Relaxed structures from a DFT study of interstitial Ti inside the layer in free-standing monolayer 1T-PtSe2

They can include metastable forms and reference structures, such as a clean host or a free molecule. Learned potentials proposed many of the starting structures, and made any amorphous part.

A slab (Pt25Se50Ti, charge +1, net moment 1 μB), relaxed in HSE06:
76
Lattice="18.4601 0 0 -9.23 15.9869 0 0 0 19" pbc="T T F"
Se 16.5 1.22 7.854
Se 9.306 13.677 7.851
Se 12.941 1.057 8.044
Se 11.052 4.249 8.022
Se 14.765 4.281 8.018
Se 9.206 7.447 8.022
Se 12.918 7.458 8.014
Se 11.091 10.646 8.018
Se 7.386 10.679 8.044
Se 5.568 13.873 8.047
Se 5.482 1.038 8.123
Se 9.221 1.044 8.076
Se 1.853 1.07 8.06
Se 3.64 4.228 8.123
Se 7.336 4.236 8.073
Se 0.005 4.293 8.115
Se -1.823 7.481 8.082
Se 1.839 7.473 8.112
Se 5.515 7.464 8.076
Se -3.662 10.667 8.082
Se 0.019 10.669 8.108
Se 3.698 10.677 8.088
Se -5.51 13.845 8.114
Se -1.839 13.843 8.112
Se 1.865 13.851 8.088
Ti 9.035 15.872 8.875
Pt 14.81 0.034 9.339
Pt 12.914 3.206 9.322
Pt -3.703 6.41 9.337
Pt 11.063 6.387 9.316
Pt -5.53 9.575 9.337
Pt 9.233 9.581 9.321
Pt 7.435 12.809 9.338
Pt 11.098 0.008 9.369
Pt 5.505 3.178 9.411
Pt 9.214 3.19 9.354
Pt -1.87 3.256 9.382
Pt -0.001 6.417 9.419
Pt 3.684 6.392 9.399
Pt 7.37 6.384 9.354
Pt -1.831 9.601 9.398
Pt 1.865 9.608 9.407
Pt 5.555 9.607 9.369
Pt -7.345 12.74 9.381
Pt -3.674 12.777 9.418
Pt 0.023 12.798 9.407
Pt 3.729 12.811 9.379
Pt -1.853 15.981 9.399
Pt 1.794 3.198 9.463
Pt -5.563 15.942 9.462
Se 11.082 2.151 10.647
Se 9.227 5.327 10.638
Se 12.906 5.332 10.619
Se 7.404 8.521 10.647
Se 11.07 8.511 10.619
Se 3.655 2.11 10.743
Se 7.38 2.134 10.688
Se 14.751 2.157 10.652
Se 1.849 5.335 10.718
Se 5.538 5.324 10.688
Se -1.891 5.354 10.677
Se -3.7 8.522 10.665
Se 0.012 8.547 10.717
Se 3.723 8.536 10.69
Se -5.539 11.673 10.677
Se -1.822 11.724 10.717
Se 1.891 11.75 10.701
Se 9.244 11.696 10.651
Se 5.61 11.763 10.656
Se -3.686 14.921 10.718
Se 0.023 14.943 10.69
Se 3.761 14.964 10.657
Se 7.338 14.894 10.786
Se -0.114 2.556 11.024
Se -7.074 14.61 11.023
Pt 0.323 0.186 11.149

A slab (Pt25Se50Ti), relaxed in HSE06:
76
Lattice="18.4601 0 0 -9.23 15.9869 0 0 0 19" pbc="T T F"
Se 16.541 1.202 7.833
Se 9.311 13.726 7.834
Se 9.226 1.069 7.912
Se 12.939 1.079 7.899
Se 7.358 4.248 7.935
Se 11.069 4.264 7.906
Se 14.783 4.271 7.933
Se 5.539 7.456 7.912
Se 9.227 7.455 7.906
Se 12.921 7.46 7.909
Se 0.005 10.661 7.946
Se 3.694 10.664 7.916
Se 7.404 10.667 7.9
Se 11.09 10.668 7.934
Se 1.852 13.854 7.916
Se 5.553 13.864 7.903
Se 5.489 1.059 7.985
Se 3.662 4.225 7.984
Se 0.003 4.274 8.029
Se -1.833 7.47 7.958
Se 1.834 7.46 7.959
Se -3.678 10.665 7.958
Se -1.853 13.846 7.96
Se -5.527 13.853 8.03
Se 1.803 1.041 8.076
Ti 8.917 15.808 9.07
Pt 7.39 0.002 9.241
Pt 11.091 0.008 9.206
Pt 14.775 0.011 9.213
Pt 9.223 3.197 9.22
Pt 12.921 3.203 9.214
Pt -3.699 6.408 9.233
Pt 3.696 6.399 9.241
Pt 7.38 6.39 9.22
Pt 11.071 6.392 9.211
Pt -5.53 9.58 9.233
Pt 1.859 9.602 9.241
Pt 5.551 9.601 9.206
Pt 9.234 9.589 9.214
Pt 0.015 12.796 9.241
Pt 3.707 12.799 9.213
Pt 7.397 12.79 9.213
Pt -1.858 3.242 9.322
Pt 5.522 3.189 9.278
Pt 0.002 6.417 9.293
Pt -1.834 9.599 9.259
Pt -7.352 12.757 9.323
Pt -3.672 12.781 9.293
Pt 1.819 3.224 9.366
Pt -5.529 15.951 9.366
Se 7.396 2.13 10.544
Se 11.078 2.134 10.51
Se 5.542 5.341 10.544
Se 9.228 5.328 10.519
Se 12.911 5.33 10.519
Se -3.69 8.528 10.55
Se 3.718 8.543 10.526
Se 7.387 8.527 10.51
Se 11.071 8.517 10.519
Se 1.875 11.741 10.533
Se 5.566 11.737 10.503
Se 0.028 14.936 10.527
Se 3.717 14.939 10.502
Se 3.681 2.126 10.626
Se 14.735 2.131 10.553
Se -1.88 5.368 10.579
Se 1.876 5.384 10.591
Se 0.017 8.558 10.571
Se -5.521 11.675 10.58
Se -1.81 11.723 10.571
Se 9.212 11.696 10.553
Se -3.629 14.92 10.592
Se 7.247 14.842 10.674
Se -0.05 2.636 10.953
Se -6.973 14.626 10.954
Pt 0.621 0.359 11.167

A slab (Pt25Se50Ti), relaxed in HSE06:
76
Lattice="18.4601 0 0 -9.23 15.9869 0 0 0 19" pbc="T T F"
Se 16.533 1.197 7.832
Se 9.301 13.724 7.832
Se 9.216 1.065 7.909
Se 12.93 1.075 7.897
Se 7.347 4.244 7.932
Se 11.058 4.26 7.902
Se 14.773 4.267 7.929
Se 5.528 7.453 7.909
Se 9.216 7.451 7.902
Se 12.91 7.456 7.904
Se -0.004 10.658 7.942
Se 3.685 10.661 7.913
Se 7.394 10.664 7.897
Se 11.08 10.664 7.929
Se 1.843 13.851 7.913
Se 5.543 13.861 7.901
Se 5.48 1.055 7.982
Se 3.652 4.221 7.982
Se -0.006 4.271 8.026
Se -1.842 7.466 7.954
Se 1.825 7.457 7.956
Se -3.687 10.662 7.953
Se -5.537 13.85 8.026
Se -1.862 13.843 7.956
Se 1.793 1.038 8.072
Ti 8.911 15.805 9.073
Pt 7.38 -0.001 9.238
Pt 11.081 0.004 9.203
Pt 14.766 0.008 9.212
Pt 9.213 3.193 9.216
Pt 12.911 3.2 9.21
Pt 3.686 6.396 9.238
Pt 7.37 6.386 9.216
Pt 11.061 6.389 9.207
Pt 14.751 6.405 9.228
Pt 1.849 9.599 9.238
Pt 5.542 9.598 9.203
Pt 9.224 9.585 9.21
Pt 12.92 9.577 9.228
Pt 0.006 12.793 9.238
Pt 3.698 12.795 9.211
Pt 7.388 12.787 9.211
Pt -1.869 3.24 9.318
Pt 5.512 3.185 9.275
Pt -0.008 6.414 9.289
Pt -1.843 9.596 9.255
Pt -7.361 12.752 9.318
Pt -3.682 12.777 9.289
Pt 1.808 3.22 9.363
Pt -5.539 15.947 9.363
Se 7.386 2.126 10.541
Se 11.068 2.131 10.507
Se 14.725 2.128 10.549
Se 5.532 5.337 10.541
Se 9.218 5.325 10.515
Se 12.901 5.327 10.514
Se -3.7 8.524 10.545
Se 3.708 8.54 10.524
Se 7.378 8.524 10.507
Se 11.062 8.513 10.514
Se 1.865 11.737 10.53
Se 5.556 11.734 10.5
Se 9.203 11.692 10.549
Se 0.018 14.932 10.524
Se 3.708 14.936 10.5
Se 3.67 2.122 10.624
Se -1.891 5.366 10.575
Se 1.866 5.381 10.588
Se 0.007 8.555 10.567
Se -5.531 11.67 10.575
Se -1.82 11.72 10.567
Se -3.639 14.916 10.588
Se 7.238 14.839 10.673
Se -6.984 14.621 10.95
Se -0.062 2.632 10.95
Pt 0.617 0.359 11.168

A slab (Pt25Se50Ti, charge -1, net moment 1 μB), relaxed in HSE06:
76
Lattice="18.4601 0 0 -9.23 15.9869 0 0 0 19" pbc="T T F"
Se 16.524 1.178 7.845
Se 9.278 13.697 7.8
Se 9.215 1.077 7.928
Se 12.926 1.084 7.916
Se 11.057 4.268 7.928
Se 9.217 7.45 7.924
Se 5.532 7.454 7.927
Se 12.904 7.457 7.921
Se 3.688 10.666 7.921
Se 7.39 10.662 7.906
Se 11.083 10.662 7.944
Se 1.843 13.861 7.923
Se 5.544 13.872 7.914
Se 5.485 1.067 7.996
Se 3.657 4.231 7.999
Se 7.353 4.254 7.952
Se 14.77 4.276 7.955
Se -1.845 7.468 7.976
Se 1.828 7.459 7.969
Se -3.693 10.667 7.97
Se -0.005 10.664 7.951
Se -5.539 13.855 8.038
Se -1.863 13.854 7.964
Se 1.807 1.057 8.076
Se -0.013 4.276 8.054
Ti 8.915 15.773 9.05
Pt 11.079 0.01 9.22
Pt 14.761 0.01 9.23
Pt 9.214 3.199 9.241
Pt 12.913 3.204 9.234
Pt 7.37 6.392 9.239
Pt 11.062 6.394 9.232
Pt 1.849 9.607 9.246
Pt 5.54 9.602 9.217
Pt 9.223 9.592 9.223
Pt 12.92 9.583 9.246
Pt 0.005 12.799 9.245
Pt 3.695 12.8 9.221
Pt 7.381 12.791 9.217
Pt 7.378 0.005 9.254
Pt -1.87 3.241 9.341
Pt 5.511 3.191 9.294
Pt -0.009 6.419 9.308
Pt 3.685 6.401 9.256
Pt 14.752 6.411 9.251
Pt -1.845 9.603 9.268
Pt -7.367 12.759 9.321
Pt -3.686 12.784 9.299
Pt 1.809 3.226 9.379
Pt -5.542 15.955 9.371
Se 11.067 2.132 10.53
Se 9.217 5.33 10.541
Se 12.905 5.333 10.538
Se 3.703 8.55 10.539
Se 7.375 8.533 10.524
Se 11.062 8.525 10.532
Se 1.856 11.74 10.543
Se 5.552 11.738 10.512
Se 9.201 11.706 10.546
Se 0.015 14.933 10.538
Se 3.7 14.935 10.517
Se 3.667 2.124 10.638
Se 7.383 2.129 10.562
Se 14.731 2.127 10.561
Se 5.53 5.343 10.562
Se -1.888 5.421 10.625
Se 1.864 5.389 10.607
Se -3.696 8.536 10.565
Se 0.008 8.569 10.58
Se -5.498 11.662 10.611
Se -1.817 11.726 10.577
Se -3.644 14.92 10.599
Se 7.239 14.84 10.679
Se -0.053 2.635 10.972
Se -6.995 14.64 10.953
Pt 0.636 0.385 11.2

A slab (Pt25Se50Ti, charge -1, net moment 1 μB), relaxed in HSE06:
76
Lattice="18.4601 0 0 -9.23 15.9869 0 0 0 19" pbc="T T F"
Se 16.506 1.185 7.809
Se 9.277 13.716 7.823
Se 9.216 1.07 7.916
Se 12.925 1.075 7.901
Se 7.354 4.247 7.941
Se 11.056 4.262 7.915
Se 14.771 4.271 7.938
Se 5.534 7.448 7.917
Se 9.218 7.447 7.917
Se 12.905 7.452 7.911
Se -0.004 10.656 7.941
Se 3.69 10.659 7.912
Se 7.394 10.659 7.904
Se 11.083 10.659 7.943
Se 1.845 13.854 7.912
Se 5.548 13.861 7.906
Se 5.486 1.058 7.987
Se 3.659 4.223 7.986
Se -0.009 4.268 8.033
Se -1.845 7.461 7.962
Se 1.83 7.452 7.955
Se -3.692 10.661 7.964
Se -5.54 13.845 8.039
Se -1.862 13.847 7.957
Se 1.809 1.044 8.066
Ti 8.89 15.805 9.048
Pt 11.08 0.003 9.208
Pt 14.761 0.002 9.214
Pt 9.214 3.192 9.229
Pt 12.913 3.197 9.218
Pt 3.687 6.393 9.244
Pt 7.371 6.386 9.23
Pt 11.062 6.388 9.222
Pt 14.753 6.404 9.238
Pt 1.85 9.598 9.235
Pt 5.542 9.595 9.209
Pt 9.225 9.586 9.222
Pt 12.922 9.576 9.24
Pt 0.007 12.791 9.236
Pt 3.696 12.793 9.212
Pt 7.382 12.784 9.218
Pt -1.85 15.984 9.245
Pt 5.512 3.183 9.283
Pt 16.591 3.234 9.319
Pt -0.008 6.409 9.292
Pt -1.843 9.594 9.257
Pt -7.365 12.753 9.326
Pt -3.683 12.776 9.295
Pt 1.81 3.217 9.363
Pt -5.539 15.947 9.366
Se 11.07 2.126 10.516
Se 14.732 2.121 10.543
Se 9.218 5.323 10.531
Se 12.907 5.325 10.524
Se 3.703 8.54 10.527
Se 7.375 8.525 10.518
Se 11.064 8.516 10.526
Se 1.858 11.731 10.533
Se 5.549 11.729 10.507
Se 9.202 11.699 10.548
Se 0.018 14.925 10.528
Se 3.702 14.93 10.505
Se 3.667 2.119 10.627
Se 7.385 2.123 10.552
Se 5.53 5.336 10.551
Se -1.886 5.404 10.605
Se 1.864 5.379 10.591
Se -3.693 8.525 10.555
Se 0.01 8.558 10.567
Se -5.489 11.649 10.611
Se -1.813 11.717 10.568
Se -3.639 14.913 10.594
Se 7.233 14.837 10.675
Se -0.053 2.621 10.951
Se -6.983 14.63 10.958
Pt 0.649 0.372 11.191

A slab (Pt25Se50Ti, charge -2), relaxed in HSE06:
76
Lattice="18.4601 0 0 -9.23 15.9869 0 0 0 19" pbc="T T F"
Se 8.864 13.836 7.551
Se 7.392 10.643 8.097
Se 3.679 10.673 8.147
Se 5.478 13.913 8.11
Se 9.205 1.086 8.215
Se 12.921 1.102 8.186
Se 7.364 4.249 8.22
Se 14.786 4.215 8.201
Se 11.068 4.273 8.214
Se 5.541 7.447 8.163
Se -1.835 7.466 8.228
Se 1.837 7.451 8.206
Se 9.237 7.453 8.179
Se 12.899 7.473 8.176
Se -0.004 10.669 8.211
Se -1.862 13.876 8.232
Se 1.846 13.892 8.16
Se 1.836 1.057 8.321
Se 5.49 1.056 8.289
Se 16.683 1.097 8.281
Se 3.67 4.22 8.255
Se -0.005 4.254 8.311
Se -3.676 10.676 8.269
Se 11.125 10.741 8.269
Se -5.534 13.817 8.375
Pt 7.35 12.813 9.338
Ti 9.234 15.447 9.262
Pt 5.548 9.61 9.431
Pt 7.376 0.006 9.549
Pt 11.076 0.018 9.487
Pt 14.767 0.015 9.48
Pt 9.22 3.208 9.523
Pt 12.922 3.207 9.517
Pt -3.694 6.403 9.491
Pt 3.697 6.401 9.499
Pt 7.381 6.402 9.488
Pt 11.071 6.413 9.505
Pt -1.829 9.597 9.538
Pt 1.857 9.602 9.485
Pt 9.232 9.622 9.455
Pt 0.017 12.8 9.504
Pt 3.683 12.809 9.451
Pt -1.846 3.219 9.621
Pt 1.822 3.216 9.642
Pt 5.521 3.191 9.565
Pt 0.003 6.41 9.552
Pt -5.508 9.595 9.55
Pt -3.65 12.768 9.616
Pt 11.001 12.85 9.552
Pt -5.537 15.945 9.659
Se 7.375 8.553 10.749
Se 5.576 11.755 10.709
Se 9.146 11.774 10.702
Se 7.387 2.143 10.849
Se 11.072 2.139 10.814
Se 14.746 2.119 10.836
Se 5.538 5.356 10.816
Se 9.219 5.351 10.811
Se 12.926 5.351 10.802
Se -3.677 8.517 10.825
Se 0.034 8.551 10.83
Se 3.717 8.554 10.77
Se 11.058 8.559 10.791
Se 1.868 11.723 10.793
Se 0.023 14.924 10.807
Se 3.689 14.923 10.764
Se 7.315 14.853 10.801
Se 3.676 2.136 10.917
Se -1.881 5.395 10.854
Se 1.879 5.386 10.852
Se -1.783 11.712 10.857
Se -3.648 14.912 10.897
Se -5.105 11.457 11.138
Se -7.071 14.628 11.181
Se -0.032 2.655 11.256
Pt 0.555 0.386 11.449

A slab (Pt25Se50Ti, charge -2, net moment 2 μB), relaxed in HSE06:
76
Lattice="18.4601 0 0 -9.23 15.9869 0 0 0 19" pbc="T T F"
Se 16.475 1.154 7.793
Se 9.228 13.702 7.793
Se 9.209 1.077 7.908
Se 12.89 1.078 7.879
Se 7.365 4.254 7.934
Se 11.053 4.268 7.908
Se 14.768 4.257 7.918
Se 1.833 7.446 7.946
Se 5.536 7.439 7.908
Se 9.221 7.441 7.909
Se -1.844 7.453 7.943
Se 12.903 7.451 7.902
Se 3.689 10.648 7.895
Se 7.379 10.629 7.882
Se -3.698 10.666 7.945
Se -0.003 10.657 7.926
Se 11.072 10.664 7.925
Se -1.866 13.853 7.947
Se 1.836 13.861 7.892
Se 5.543 13.859 7.889
Se 1.922 1.11 7.998
Se 5.509 1.068 7.98
Se 3.679 4.238 7.979
Se 0.004 4.265 8.017
Se -5.534 13.858 8.023
Ti 9.075 15.902 8.987
Pt 11.068 0 9.199
Pt 14.738 0.004 9.186
Pt 9.219 3.195 9.226
Pt 12.911 3.195 9.205
Pt 3.69 6.399 9.243
Pt 7.375 6.388 9.226
Pt 11.066 6.391 9.217
Pt 14.758 6.39 9.22
Pt -1.846 9.593 9.235
Pt 1.846 9.597 9.224
Pt 5.533 9.587 9.2
Pt 9.222 9.587 9.208
Pt 12.914 9.587 9.222
Pt 0.005 12.788 9.224
Pt 3.679 12.784 9.193
Pt 7.371 12.765 9.189
Pt -1.844 15.985 9.244
Pt 1.837 3.235 9.347
Pt 5.526 3.191 9.277
Pt 16.594 3.223 9.296
Pt -0.008 6.406 9.276
Pt -3.686 12.778 9.279
Pt 11.089 12.761 9.303
Pt -5.51 15.96 9.351
Se 11.072 2.123 10.509
Se 14.732 2.116 10.515
Se 9.224 5.327 10.53
Se 12.914 5.326 10.516
Se -3.693 8.526 10.53
Se 3.693 8.543 10.528
Se 7.372 8.528 10.51
Se 11.069 8.523 10.517
Se 1.843 11.722 10.526
Se 5.525 11.719 10.494
Se 9.196 11.704 10.518
Se 0.015 14.914 10.527
Se 3.681 14.914 10.491
Se 3.683 2.128 10.621
Se 7.392 2.124 10.552
Se 5.535 5.342 10.551
Se -1.879 5.399 10.588
Se 1.862 5.394 10.594
Se -0.005 8.551 10.554
Se -5.482 11.654 10.598
Se -1.826 11.706 10.555
Se -3.628 14.904 10.596
Se 7.263 14.855 10.561
Se -0.036 2.626 10.929
Se -6.968 14.641 10.938
Pt 0.679 0.389 11.207

A slab (Pt25Se50Ti, charge +2), relaxed in rev-vdW-DF2:
76
Lattice="18.5935 0 0 -9.2967 16.1024 0 0 0 19" pbc="T T F"
Se 1.994 1.2 7.844
Se 16.621 1.196 7.855
Se 9.306 13.827 7.862
Se 5.564 7.503 8.043
Se 9.294 7.475 8.007
Se 13.028 7.5 8.026
Se 7.433 10.733 8.011
Se 11.162 10.724 7.998
Se 5.535 1.033 8.106
Se 9.299 1.024 8.119
Se 13.066 1.033 8.105
Se 7.42 4.246 8.058
Se 11.17 4.244 8.052
Se 3.684 4.286 8.07
Se 14.906 4.287 8.054
Se 0.003 4.363 8.054
Se -1.84 7.547 8.079
Se 1.849 7.546 8.088
Se -3.702 10.755 8.076
Se 0.006 10.76 8.115
Se 3.713 10.758 8.087
Se -5.586 13.953 8.06
Se -1.862 13.951 8.122
Se 1.875 13.952 8.125
Se 5.601 13.96 8.07
Ti 0.017 0.055 8.707
Pt 11.16 6.415 9.345
Pt 9.299 9.631 9.319
Pt 5.545 3.204 9.395
Pt 9.297 3.197 9.395
Pt 13.048 3.208 9.386
Pt -1.823 3.266 9.393
Pt 1.817 3.252 9.401
Pt -3.714 6.446 9.372
Pt 3.715 6.443 9.389
Pt 7.434 6.415 9.354
Pt 0.002 6.479 9.423
Pt -1.86 9.681 9.422
Pt 1.869 9.682 9.428
Pt 5.59 9.655 9.369
Pt 13.011 9.65 9.354
Pt -3.738 12.886 9.422
Pt 0.005 12.895 9.45
Pt 3.75 12.891 9.429
Pt 7.468 12.866 9.369
Pt 11.144 12.852 9.359
Pt -5.663 16.087 9.413
Pt -1.884 16.097 9.443
Pt 1.891 16.099 9.443
Pt 5.672 16.096 9.418
Se 3.659 2.145 10.733
Se 7.415 2.162 10.734
Se 11.183 2.166 10.731
Se 14.935 2.157 10.729
Se -1.873 5.385 10.72
Se 1.867 5.374 10.729
Se 5.578 5.358 10.704
Se 9.299 5.36 10.682
Se 13.018 5.363 10.691
Se -3.74 8.584 10.707
Se 3.745 8.585 10.719
Se 7.457 8.565 10.665
Se 11.145 8.564 10.656
Se -5.622 11.786 10.697
Se 5.637 11.797 10.707
Se 9.306 11.753 10.678
Se -3.797 15.043 10.744
Se 3.805 15.05 10.747
Se 0.002 8.613 10.762
Se -1.878 11.824 10.762
Se 1.888 11.826 10.766
Se 0.004 15.05 10.77
Se -7.324 14.827 10.908
Se 7.35 14.857 10.904
Pt 0.03 0.245 11.043
Se -0.023 2.63 11.156

A slab (Pt25Se50Ti, charge +1, net moment 1 μB), relaxed in r2SCAN+rVV10:
76
Lattice="18.4222 0 0 -9.2111 15.9541 0 0 0 19" pbc="T T F"
Se 16.46 1.186 7.91
Se 9.257 13.662 7.91
Se 1.956 1.129 7.951
Se 14.723 4.263 8.036
Se 12.884 7.438 8.031
Se 11.054 10.619 8.036
Se 5.494 1.041 8.119
Se 9.202 1.042 8.1
Se 12.906 1.05 8.077
Se 3.648 4.237 8.119
Se 7.33 4.232 8.091
Se 11.03 4.236 8.052
Se -0.005 4.286 8.106
Se 5.503 7.448 8.099
Se 9.184 7.434 8.052
Se -1.826 7.463 8.09
Se 1.835 7.459 8.123
Se -3.661 10.641 8.09
Se 0.015 10.645 8.123
Se 3.685 10.652 8.117
Se 7.362 10.651 8.077
Se -5.502 13.807 8.106
Se -1.834 13.814 8.123
Se 1.857 13.82 8.117
Se 5.547 13.838 8.094
Ti 9.187 15.94 8.802
Pt 11.066 0.003 9.422
Pt 14.769 0.019 9.411
Pt -1.866 3.244 9.412
Pt 5.497 3.174 9.435
Pt 9.195 3.183 9.402
Pt 12.886 3.194 9.375
Pt -0.006 6.4 9.444
Pt 3.674 6.378 9.436
Pt 7.354 6.371 9.402
Pt 11.038 6.372 9.364
Pt 14.723 6.393 9.372
Pt -1.835 9.577 9.43
Pt 1.853 9.583 9.448
Pt 5.536 9.581 9.422
Pt 9.209 9.562 9.375
Pt 12.897 9.554 9.372
Pt -7.335 12.715 9.412
Pt -3.672 12.749 9.444
Pt 0.015 12.767 9.448
Pt 3.709 12.778 9.438
Pt 7.401 12.781 9.411
Pt -1.85 15.947 9.436
Pt 1.797 3.193 9.46
Pt -5.547 15.914 9.46
Se 7.357 2.128 10.748
Se 11.055 2.143 10.721
Se 14.728 2.153 10.724
Se -1.889 5.341 10.726
Se 5.522 5.308 10.747
Se 9.206 5.315 10.709
Se 12.88 5.322 10.688
Se -3.698 8.501 10.72
Se 7.383 8.502 10.721
Se 11.049 8.494 10.688
Se -5.53 11.647 10.726
Se 5.58 11.723 10.738
Se 9.228 11.678 10.723
Se 3.731 14.925 10.738
Se 3.643 2.103 10.772
Se 1.837 5.309 10.76
Se 0.002 8.52 10.773
Se 3.701 8.511 10.761
Se -1.832 11.696 10.773
Se 1.87 11.716 10.772
Se -3.695 14.891 10.76
Se 0.01 14.904 10.761
Se 7.256 14.825 10.894
Se -0.099 2.523 11.043
Se -7.077 14.607 11.042
Pt 0.228 0.132 11.09

A slab (Pt25Se50Ti, charge +1, net moment 1 μB), relaxed in rev-vdW-DF2:
76
Lattice="18.5935 0 0 -9.2967 16.1024 0 0 0 19" pbc="T T F"
Se 1.989 1.147 7.93
Se 16.62 1.191 7.915
Se 9.342 13.799 7.916
Se 14.864 4.3 8.036
Se 13.006 7.509 8.034
Se 11.156 10.723 8.037
Se 5.548 1.052 8.114
Se 9.288 1.052 8.101
Se 13.029 1.061 8.077
Se -0.005 4.325 8.102
Se 3.685 4.279 8.114
Se 7.402 4.274 8.09
Se 11.136 4.277 8.054
Se -1.841 7.532 8.092
Se 1.853 7.528 8.124
Se 5.555 7.518 8.101
Se 9.271 7.506 8.054
Se -3.694 10.742 8.092
Se 0.016 10.744 8.125
Se 3.72 10.752 8.12
Se 7.433 10.754 8.078
Se -5.553 13.935 8.103
Se -1.85 13.943 8.124
Se 1.875 13.948 8.119
Se 5.599 13.968 8.096
Ti -0.001 0 8.788
Pt 11.17 0.004 9.424
Pt 14.91 0.017 9.416
Pt 5.549 3.204 9.432
Pt 9.282 3.213 9.403
Pt 13.009 3.223 9.377
Pt -1.879 3.27 9.413
Pt 3.708 6.436 9.437
Pt 7.423 6.432 9.403
Pt 11.142 6.433 9.366
Pt -0.005 6.457 9.446
Pt 14.862 6.45 9.375
Pt 13.018 9.646 9.375
Pt -1.851 9.666 9.434
Pt 5.588 9.672 9.424
Pt 9.296 9.655 9.377
Pt -7.404 12.841 9.414
Pt -3.707 12.869 9.446
Pt 3.745 12.897 9.442
Pt 7.47 12.905 9.416
Pt -1.868 16.096 9.437
Pt 1.814 3.219 9.454
Pt 1.871 9.672 9.452
Pt 0.015 12.886 9.452
Pt -5.602 16.063 9.454
Se 7.425 2.149 10.749
Se 11.16 2.163 10.724
Se 14.869 2.172 10.727
Se -1.902 5.387 10.73
Se 5.574 5.356 10.749
Se 9.293 5.365 10.712
Se 13.002 5.371 10.691
Se -3.732 8.58 10.723
Se 7.454 8.583 10.725
Se 11.152 8.575 10.692
Se -5.582 11.761 10.731
Se 5.632 11.833 10.744
Se 9.315 11.792 10.728
Se 3.766 15.064 10.744
Se 3.676 2.123 10.768
Se 1.853 5.353 10.762
Se 0.003 8.597 10.777
Se 3.737 8.589 10.764
Se -1.849 11.806 10.777
Se 1.888 11.825 10.777
Se -3.734 15.031 10.762
Se 0.01 15.044 10.764
Se 7.313 14.959 10.907
Se -0.092 2.543 11.05
Pt 0.225 0.127 11.085
Se -7.136 14.75 11.054

A slab (Pt25Se50Ti), relaxed in rev-vdW-DF2:
76
Lattice="18.5935 0 0 -9.2967 16.1024 0 0 0 19" pbc="T T F"
Se 16.644 1.229 7.812
Se 9.386 13.805 7.818
Se 9.284 1.071 7.946
Se 13.031 1.083 7.919
Se 11.135 4.289 7.933
Se 14.875 4.307 7.941
Se 5.57 7.505 7.946
Se 9.282 7.5 7.933
Se 13.006 7.509 7.929
Se 3.721 10.743 7.941
Se 7.454 10.745 7.92
Se 11.167 10.73 7.942
Se 1.867 13.954 7.941
Se 5.599 13.968 7.917
Se 5.514 1.062 8.019
Se 3.677 4.244 8.019
Se 0.001 4.304 8.042
Se 7.398 4.271 7.972
Se -1.85 7.523 7.978
Se 1.846 7.512 7.986
Se -3.706 10.739 7.978
Se 0.005 10.738 7.97
Se -1.868 13.945 7.986
Se -5.569 13.951 8.043
Se 1.78 1.028 8.103
Ti 8.919 15.889 9.033
Pt 14.902 0.014 9.249
Pt 11.174 0.006 9.255
Pt 5.548 3.203 9.339
Pt 9.281 3.214 9.276
Pt 13.011 3.223 9.255
Pt -1.88 3.264 9.35
Pt 3.715 6.438 9.295
Pt 7.424 6.43 9.276
Pt 11.143 6.434 9.258
Pt -0.003 6.46 9.336
Pt 14.861 6.454 9.272
Pt 13.02 9.643 9.273
Pt -1.849 9.667 9.303
Pt 1.872 9.671 9.288
Pt 5.592 9.674 9.255
Pt 9.297 9.657 9.256
Pt -3.703 12.87 9.337
Pt 0.015 12.888 9.288
Pt 3.741 12.895 9.257
Pt 7.463 12.899 9.25
Pt -1.863 16.101 9.295
Pt 1.811 3.228 9.41
Pt -7.409 12.843 9.352
Pt -5.595 16.057 9.411
Se 7.438 2.139 10.625
Se 11.159 2.148 10.582
Se 14.846 2.146 10.612
Se -1.9 5.402 10.639
Se 5.572 5.372 10.625
Se 9.289 5.363 10.595
Se 13.001 5.365 10.584
Se -3.72 8.587 10.617
Se 0.015 8.616 10.639
Se 3.744 8.605 10.599
Se 7.439 8.59 10.582
Se 11.147 8.576 10.584
Se -5.568 11.755 10.64
Se -1.827 11.807 10.639
Se 1.894 11.828 10.601
Se 5.619 11.834 10.566
Se 9.281 11.784 10.613
Se 0.027 15.042 10.599
Se 3.762 15.052 10.566
Se 3.676 2.122 10.704
Se 1.879 5.41 10.66
Se -3.671 15.024 10.661
Se 7.332 14.969 10.746
Se -0.078 2.626 11.01
Se -7.059 14.722 11.012
Pt 0.555 0.32 11.188
